Relaxed structures from a DFT study of SiHCH3 adsorbed on Si-terminated MnP-type RhSi(011) (axes b < a < c)

They can include metastable forms and reference structures, such as a clean host or a free molecule. Learned potentials proposed many of the starting structures, and made any amorphous part.

A slab (CH4Rh48Si49), relaxed in rev-vdW-DF2 with the first 48 atoms held:
102
Lattice="13.2151 0 0 -5.5688 11.9845 0 0 0 25" pbc="T T F"
Si 12.645 1.027 6
Si 5.431 1.414 6
Si 7.949 4.023 6
Si 0.735 4.41 6
Si 3.253 7.019 6
Si 9.255 7.406 6
Si -1.443 10.016 6
Si 4.559 10.403 6
Rh 10.353 0.718 6.726
Rh 1.421 2.201 6.726
Rh 5.657 3.714 6.726
Rh 9.94 5.197 6.726
Rh 0.961 6.71 6.726
Rh 5.244 8.194 6.726
Rh -3.735 9.707 6.726
Rh 0.548 11.19 6.726
Rh 3.475 0.243 6.992
Rh 7.711 1.756 6.992
Rh -1.221 3.239 6.992
Rh 3.015 4.752 6.992
Rh 7.298 6.235 6.992
Rh -1.681 7.748 6.992
Rh 2.602 9.231 6.992
Rh 6.838 10.744 6.992
Si 3.701 2.543 7.718
Si 9.702 2.93 7.718
Si -0.995 5.539 7.718
Si 5.006 5.926 7.718
Si 7.524 8.535 7.718
Si 0.31 8.922 7.718
Si 2.828 11.531 7.718
Si -4.386 11.918 7.718
Si 0.161 2.173 8.795
Si 6.162 2.559 8.795
Si 8.68 5.169 8.795
Si 1.466 5.556 8.795
Si 3.984 8.165 8.795
Si -3.23 8.552 8.795
Si -0.712 11.161 8.795
Si 5.289 11.548 8.795
Rh 6.848 0.35 9.521
Rh 11.084 1.863 9.521
Rh 2.152 3.346 9.521
Rh 6.388 4.859 9.521
Rh -2.544 6.343 9.521
Rh 1.692 7.856 9.521
Rh 5.975 9.339 9.521
Rh -3.004 10.852 9.521
Rh -0.471 4.387 9.734
Rh 3.748 5.923 9.726
Rh 8.043 7.387 9.739
Rh -0.947 8.919 9.741
Rh 3.347 10.38 9.728
Rh 7.573 11.91 9.737
Rh 4.23 1.42 9.772
Rh 8.442 2.906 9.766
Si 4.43 3.729 10.446
Si 9.143 0.693 10.466
Si 1.933 1.071 10.511
Si 10.461 4.08 10.478
Si -0.266 6.7 10.479
Si 5.754 7.08 10.491
Si 8.251 9.7 10.485
Si 1.065 10.063 10.476
Si 5.592 0.436 11.625
Si 7.011 3.814 11.631
Si 11.708 0.804 11.663
Si 0.929 3.447 11.667
Si 9.439 6.464 11.665
Si 2.322 6.775 11.662
Si 4.743 9.465 11.665
Si -2.394 9.795 11.665
Rh 3.041 4.55 12.237
Rh 3.313 0.16 12.33
Rh -1.373 3.17 12.279
Rh 7.139 6.157 12.288
Rh -1.677 7.575 12.265
Rh 2.449 9.146 12.266
Rh 6.831 10.583 12.272
Rh 7.636 1.593 12.371
Rh 0.717 1.171 12.531
Rh 9.234 4.159 12.485
Rh 0.33 5.626 12.494
Rh 4.543 7.158 12.51
Rh 8.831 8.635 12.503
Rh -0.157 10.143 12.49
Rh 4.113 11.649 12.508
Rh 5.026 2.599 12.609
Si 9.95 1.958 13.035
Si 5.24 4.949 13.046
Si -1.982 5.347 13.034
Si 0.552 7.928 13.038
Si 6.533 8.343 13.045
Si 2.711 2.337 13.09
Si -4.155 10.931 13.069
Si 1.833 11.291 13.066
Si 6.427 1.894 14.394
H 5.951 0.649 15.108
H 7.522 3.967 15.266
C 7.137 3.037 15.709
H 7.963 2.527 16.231
H 6.366 3.283 16.456

A slab (CH4Rh48Si49), relaxed in rev-vdW-DF2 with the first 48 atoms held:
102
Lattice="13.2151 0 0 -5.5688 11.9845 0 0 0 25" pbc="T T F"
Si 12.645 1.027 6
Si 5.431 1.414 6
Si 7.949 4.023 6
Si 0.735 4.41 6
Si 3.253 7.019 6
Si 9.255 7.406 6
Si -1.443 10.016 6
Si 4.559 10.403 6
Rh 10.353 0.718 6.726
Rh 1.421 2.201 6.726
Rh 5.657 3.714 6.726
Rh 9.94 5.197 6.726
Rh 0.961 6.71 6.726
Rh 5.244 8.194 6.726
Rh -3.735 9.707 6.726
Rh 0.548 11.19 6.726
Rh 3.475 0.243 6.992
Rh 7.711 1.756 6.992
Rh -1.221 3.239 6.992
Rh 3.015 4.752 6.992
Rh 7.298 6.235 6.992
Rh -1.681 7.748 6.992
Rh 2.602 9.231 6.992
Rh 6.838 10.744 6.992
Si 3.701 2.543 7.718
Si 9.702 2.93 7.718
Si -0.995 5.539 7.718
Si 5.006 5.926 7.718
Si 7.524 8.535 7.718
Si 0.31 8.922 7.718
Si 2.828 11.531 7.718
Si -4.386 11.918 7.718
Si 0.161 2.173 8.795
Si 6.162 2.559 8.795
Si 8.68 5.169 8.795
Si 1.466 5.556 8.795
Si 3.984 8.165 8.795
Si -3.23 8.552 8.795
Si -0.712 11.161 8.795
Si 5.289 11.548 8.795
Rh 6.848 0.35 9.521
Rh 11.084 1.863 9.521
Rh 2.152 3.346 9.521
Rh 6.388 4.859 9.521
Rh -2.544 6.343 9.521
Rh 1.692 7.856 9.521
Rh 5.975 9.339 9.521
Rh -3.004 10.852 9.521
Rh 4.223 1.399 9.736
Rh 8.437 2.918 9.735
Rh -0.471 4.396 9.74
Rh 8.054 7.394 9.727
Rh -0.952 8.907 9.729
Rh 7.569 11.906 9.741
Rh 3.77 5.94 9.78
Rh 3.333 10.374 9.769
Si 5.785 7.087 10.441
Si 9.121 0.717 10.483
Si 1.934 1.083 10.484
Si 4.42 3.703 10.502
Si 10.447 4.079 10.481
Si -0.277 6.702 10.474
Si 8.257 9.702 10.494
Si 1.035 10.08 10.469
Si 2.291 6.763 11.634
Si 4.76 9.477 11.622
Si 5.625 0.469 11.662
Si 11.711 0.799 11.665
Si 0.929 3.455 11.666
Si 6.995 3.792 11.666
Si 9.422 6.457 11.664
Si -2.372 9.789 11.664
Rh 7.105 6.17 12.242
Rh 3.331 0.165 12.271
Rh 7.711 1.589 12.284
Rh -1.382 3.168 12.27
Rh 3.006 4.571 12.31
Rh -1.696 7.574 12.259
Rh 6.835 10.568 12.291
Rh 2.497 9.095 12.44
Rh 0.722 1.16 12.501
Rh 5.016 2.638 12.521
Rh 9.222 4.168 12.497
Rh 0.305 5.631 12.495
Rh 8.836 8.634 12.511
Rh -0.121 10.14 12.509
Rh 4.141 11.631 12.495
Rh 4.498 7.146 12.564
Si 9.942 1.956 13.042
Si -2.001 5.341 13.041
Si 0.505 7.921 13.045
Si 6.539 8.335 13.042
Si -4.143 10.939 13.047
Si 1.841 11.353 13.047
Si 2.708 2.337 13.059
Si 5.234 4.935 13.081
Si 3.604 8.369 14.399
H 4.474 9.399 15.069
H 2.173 6.553 15.368
C 2.794 7.367 15.77
H 3.575 6.928 16.41
H 2.17 8.023 16.4

A slab (CH4Rh48Si49), relaxed in rev-vdW-DF2 with the first 48 atoms held:
102
Lattice="13.2151 0 0 -5.5688 11.9845 0 0 0 25" pbc="T T F"
Si 12.645 1.027 6
Si 5.431 1.414 6
Si 7.949 4.023 6
Si 0.735 4.41 6
Si 3.253 7.019 6
Si 9.255 7.406 6
Si -1.443 10.016 6
Si 4.559 10.403 6
Rh 10.353 0.718 6.726
Rh 1.421 2.201 6.726
Rh 5.657 3.714 6.726
Rh 9.94 5.197 6.726
Rh 0.961 6.71 6.726
Rh 5.244 8.194 6.726
Rh -3.735 9.707 6.726
Rh 0.548 11.19 6.726
Rh 3.475 0.243 6.992
Rh 7.711 1.756 6.992
Rh -1.221 3.239 6.992
Rh 3.015 4.752 6.992
Rh 7.298 6.235 6.992
Rh -1.681 7.748 6.992
Rh 2.602 9.231 6.992
Rh 6.838 10.744 6.992
Si 3.701 2.543 7.718
Si 9.702 2.93 7.718
Si -0.995 5.539 7.718
Si 5.006 5.926 7.718
Si 7.524 8.535 7.718
Si 0.31 8.922 7.718
Si 2.828 11.531 7.718
Si -4.386 11.918 7.718
Si 0.161 2.173 8.795
Si 6.162 2.559 8.795
Si 8.68 5.169 8.795
Si 1.466 5.556 8.795
Si 3.984 8.165 8.795
Si -3.23 8.552 8.795
Si -0.712 11.161 8.795
Si 5.289 11.548 8.795
Rh 6.848 0.35 9.521
Rh 11.084 1.863 9.521
Rh 2.152 3.346 9.521
Rh 6.388 4.859 9.521
Rh -2.544 6.343 9.521
Rh 1.692 7.856 9.521
Rh 5.975 9.339 9.521
Rh -3.004 10.852 9.521
Rh 4.221 1.396 9.741
Rh 8.447 2.927 9.739
Rh -0.476 4.382 9.725
Rh 3.744 5.917 9.737
Rh 8.044 7.387 9.726
Rh -0.949 8.914 9.72
Rh 3.348 10.383 9.731
Rh 7.575 11.9 9.739
Si 9.131 0.707 10.487
Si 1.924 1.084 10.489
Si 4.421 3.707 10.485
Si 10.471 4.074 10.498
Si -0.25 6.686 10.454
Si 5.747 7.084 10.472
Si 8.272 9.665 10.547
Si 1.062 10.069 10.47
Si 9.447 6.413 11.607
Si -2.402 9.827 11.628
Si 5.612 0.478 11.668
Si 11.71 0.803 11.672
Si 0.892 3.475 11.674
Si 6.989 3.782 11.655
Si 2.286 6.78 11.671
Si 4.741 9.46 11.661
Rh 7.131 6.167 12.229
Rh -1.74 7.631 12.172
Rh 3.312 0.171 12.287
Rh 7.71 1.578 12.265
Rh -1.403 3.174 12.304
Rh 2.996 4.588 12.266
Rh 2.433 9.15 12.26
Rh 6.867 10.553 12.28
Rh 0.715 1.168 12.511
Rh 5.003 2.652 12.51
Rh 9.206 4.162 12.454
Rh 0.237 5.64 12.492
Rh 4.532 7.161 12.493
Rh -0.163 10.156 12.474
Rh 4.147 11.628 12.509
Rh 8.887 8.601 12.729
Si 2.698 2.358 13.04
Si 5.236 4.959 13.048
Si 0.519 7.93 13.025
Si 6.526 8.338 13.038
Si 1.836 11.328 13.031
Si 9.933 1.957 13.063
Si -4.151 10.957 13.105
Si -2.063 5.337 13.336
Si -2.65 7.376 14.362
H 9.002 7.677 14.428
H -1.774 9.277 15.708
C -1.836 8.188 15.852
H -0.816 7.798 15.987
H -2.414 7.982 16.765

A slab (CH4Rh48Si49), relaxed in rev-vdW-DF2 with the first 48 atoms held:
102
Lattice="13.2151 0 0 -5.5688 11.9845 0 0 0 25" pbc="T T F"
Si 12.645 1.027 6
Si 5.431 1.414 6
Si 7.949 4.023 6
Si 0.735 4.41 6
Si 3.253 7.019 6
Si 9.255 7.406 6
Si -1.443 10.016 6
Si 4.559 10.403 6
Rh 10.353 0.718 6.726
Rh 1.421 2.201 6.726
Rh 5.657 3.714 6.726
Rh 9.94 5.197 6.726
Rh 0.961 6.71 6.726
Rh 5.244 8.194 6.726
Rh -3.735 9.707 6.726
Rh 0.548 11.19 6.726
Rh 3.475 0.243 6.992
Rh 7.711 1.756 6.992
Rh -1.221 3.239 6.992
Rh 3.015 4.752 6.992
Rh 7.298 6.235 6.992
Rh -1.681 7.748 6.992
Rh 2.602 9.231 6.992
Rh 6.838 10.744 6.992
Si 3.701 2.543 7.718
Si 9.702 2.93 7.718
Si -0.995 5.539 7.718
Si 5.006 5.926 7.718
Si 7.524 8.535 7.718
Si 0.31 8.922 7.718
Si 2.828 11.531 7.718
Si -4.386 11.918 7.718
Si 0.161 2.173 8.795
Si 6.162 2.559 8.795
Si 8.68 5.169 8.795
Si 1.466 5.556 8.795
Si 3.984 8.165 8.795
Si -3.23 8.552 8.795
Si -0.712 11.161 8.795
Si 5.289 11.548 8.795
Rh 6.848 0.35 9.521
Rh 11.084 1.863 9.521
Rh 2.152 3.346 9.521
Rh 6.388 4.859 9.521
Rh -2.544 6.343 9.521
Rh 1.692 7.856 9.521
Rh 5.975 9.339 9.521
Rh -3.004 10.852 9.521
Rh 4.221 1.386 9.725
Rh 8.44 2.92 9.736
Rh -0.475 4.391 9.726
Rh 3.747 5.918 9.72
Rh 8.044 7.387 9.731
Rh -0.944 8.904 9.739
Rh 3.348 10.385 9.741
Rh 7.574 11.916 9.739
Si 9.117 0.711 10.485
Si 1.952 1.078 10.498
Si 4.446 3.689 10.454
Si 10.443 4.088 10.472
Si -0.247 6.668 10.547
Si 5.758 7.073 10.47
Si 8.258 9.696 10.487
Si 1.051 10.072 10.489
Si 0.928 3.418 11.607
Si 2.294 6.831 11.628
Si 5.588 0.479 11.674
Si 11.685 0.786 11.655
Si 6.982 3.784 11.671
Si 9.437 6.464 11.661
Si 4.739 9.466 11.668
Si -2.378 9.791 11.672
Rh -1.388 3.171 12.229
Rh 2.956 4.635 12.172
Rh 3.293 0.177 12.304
Rh 7.692 1.591 12.266
Rh 7.13 6.153 12.26
Rh -1.652 7.557 12.28
Rh 2.439 9.159 12.287
Rh 6.838 10.566 12.265
Rh 0.687 1.166 12.454
Rh 4.933 2.644 12.492
Rh 9.228 4.165 12.493
Rh 4.532 7.16 12.474
Rh 8.843 8.632 12.509
Rh -0.158 10.156 12.511
Rh 4.13 11.64 12.51
Rh 0.369 5.605 12.731
Si 9.932 1.962 13.048
Si 5.216 4.934 13.025
Si -1.992 5.342 13.038
Si 6.532 8.332 13.031
Si 1.825 11.346 13.04
Si 0.545 7.96 13.106
Si -4.155 10.946 13.063
Si 2.633 2.341 13.336
Si 2.046 4.38 14.362
H 0.482 4.683 14.428
H 2.919 6.28 15.706
C 2.856 5.191 15.853
H 3.876 4.802 15.992
H 2.275 4.988 16.765

A slab (CH4Rh48Si49), relaxed in rev-vdW-DF2 with the first 48 atoms held:
102
Lattice="13.2151 0 0 -5.5688 11.9845 0 0 0 25" pbc="T T F"
Si 12.645 1.027 6
Si 5.431 1.414 6
Si 7.949 4.023 6
Si 0.735 4.41 6
Si 3.253 7.019 6
Si 9.255 7.406 6
Si -1.443 10.016 6
Si 4.559 10.403 6
Rh 10.353 0.718 6.726
Rh 1.421 2.201 6.726
Rh 5.657 3.714 6.726
Rh 9.94 5.197 6.726
Rh 0.961 6.71 6.726
Rh 5.244 8.194 6.726
Rh -3.735 9.707 6.726
Rh 0.548 11.19 6.726
Rh 3.475 0.243 6.992
Rh 7.711 1.756 6.992
Rh -1.221 3.239 6.992
Rh 3.015 4.752 6.992
Rh 7.298 6.235 6.992
Rh -1.681 7.748 6.992
Rh 2.602 9.231 6.992
Rh 6.838 10.744 6.992
Si 3.701 2.543 7.718
Si 9.702 2.93 7.718
Si -0.995 5.539 7.718
Si 5.006 5.926 7.718
Si 7.524 8.535 7.718
Si 0.31 8.922 7.718
Si 2.828 11.531 7.718
Si -4.386 11.918 7.718
Si 0.161 2.173 8.795
Si 6.162 2.559 8.795
Si 8.68 5.169 8.795
Si 1.466 5.556 8.795
Si 3.984 8.165 8.795
Si -3.23 8.552 8.795
Si -0.712 11.161 8.795
Si 5.289 11.548 8.795
Rh 6.848 0.35 9.521
Rh 11.084 1.863 9.521
Rh 2.152 3.346 9.521
Rh 6.388 4.859 9.521
Rh -2.544 6.343 9.521
Rh 1.692 7.856 9.521
Rh 5.975 9.339 9.521
Rh -3.004 10.852 9.521
Rh 4.22 1.392 9.741
Rh 8.441 2.92 9.735
Rh -0.474 4.39 9.733
Rh 3.744 5.913 9.732
Rh 8.049 7.394 9.738
Rh -0.954 8.916 9.731
Rh 3.348 10.384 9.732
Rh 7.562 11.905 9.718
Si 9.12 0.709 10.483
Si 1.924 1.076 10.459
Si 4.423 3.708 10.475
Si 10.449 4.077 10.483
Si -0.27 6.703 10.474
Si 5.749 7.078 10.486
Si 8.249 9.712 10.482
Si 1.052 10.072 10.475
Si 5.635 0.473 11.644
Si 11.7 0.783 11.655
Si 0.915 3.444 11.664
Si 7.011 3.794 11.667
Si 9.431 6.442 11.661
Si 2.31 6.779 11.661
Si 4.732 9.446 11.666
Si -2.45 9.793 11.68
Rh 6.819 10.55 12.239
Rh 3.364 0.129 12.264
Rh 7.709 1.585 12.275
Rh -1.377 3.156 12.261
Rh 3.001 4.563 12.261
Rh 7.127 6.159 12.265
Rh -1.692 7.575 12.25
Rh 2.427 9.156 12.257
Rh 0.719 1.113 12.444
Rh 5.007 2.638 12.485
Rh 9.239 4.159 12.504
Rh 0.312 5.632 12.49
Rh 4.528 7.157 12.504
Rh 8.82 8.61 12.463
Rh -0.168 10.162 12.491
Rh 4.135 11.627 12.499
Si 9.941 1.945 13.042
Si 2.695 2.32 13.034
Si 5.232 4.941 13.038
Si -1.984 5.34 13.042
Si 0.534 7.941 13.019
Si 1.838 11.33 13.042
Si 6.522 8.338 13.066
Si -4.25 10.877 13.322
Si -2.509 11.624 14.631
H -1.232 9.547 15.204
H 2.662 0.827 15.464
C -1.396 10.524 15.681
H -0.42 11.003 15.85
H -1.877 10.364 16.659
